Relaxed surfaces of Zr2Y2CaC3 (P63/mmc)

Miller indices refer to the conventional cell with roughly a = 3.5 Å, c = 28.7 Å. A slab's termination, or an adsorbate's site, needn't be the most stable one. Unless it was free, the lattice is the bulk crystal's, which may come from another functional.

A (0001) slab with C3Y2Zr2 beyond the crystal's formula (C9Ca2Y6Zr6), relaxed in r2SCAN:
23
Lattice="3.4614 0 0 -1.7307 2.9977 0 0 0 53.2207" pbc="T T F"
Y 0 0 7.672
C 0 1.998 8.921
Zr 1.731 0.999 10.362
C 0 0 11.654
Zr 0 1.998 12.97
C 1.731 0.999 14.374
Y 0 0 15.663
Ca 0 1.998 19.134
Y 0 0 22.602
C 1.731 0.999 23.893
Zr 0 1.998 25.301
C 0 0 26.61
Zr 1.731 0.999 27.92
C 0 1.998 29.328
Y 0 0 30.619
Ca 1.731 0.999 34.087
Y 0 0 37.558
C 0 1.998 38.846
Zr 1.731 0.999 40.251
C 0 0 41.566
Zr 0 1.998 42.858
C 1.731 0.999 44.299
Y 0 0 45.549

A (0001) slab with Ca beyond the crystal's formula (C6Ca3Y4Zr4), relaxed in r2SCAN:
17
Lattice="3.4614 0 0 -1.7307 2.9977 0 0 0 45.2051" pbc="T T F"
Ca 1.731 0.999 7.585
Y 0 0 11.11
C 0 1.998 12.409
Zr 1.731 0.999 13.812
C 0 0 15.127
Zr 0 1.998 16.431
C 1.731 0.999 17.844
Y 0 0 19.13
Ca 0 1.998 22.603
Y 0 0 26.075
C 1.731 0.999 27.362
Zr 0 1.998 28.775
C 0 0 30.078
Zr 1.731 0.999 31.394
C 0 1.998 32.796
Y 0 0 34.096
Ca 1.731 0.999 37.62
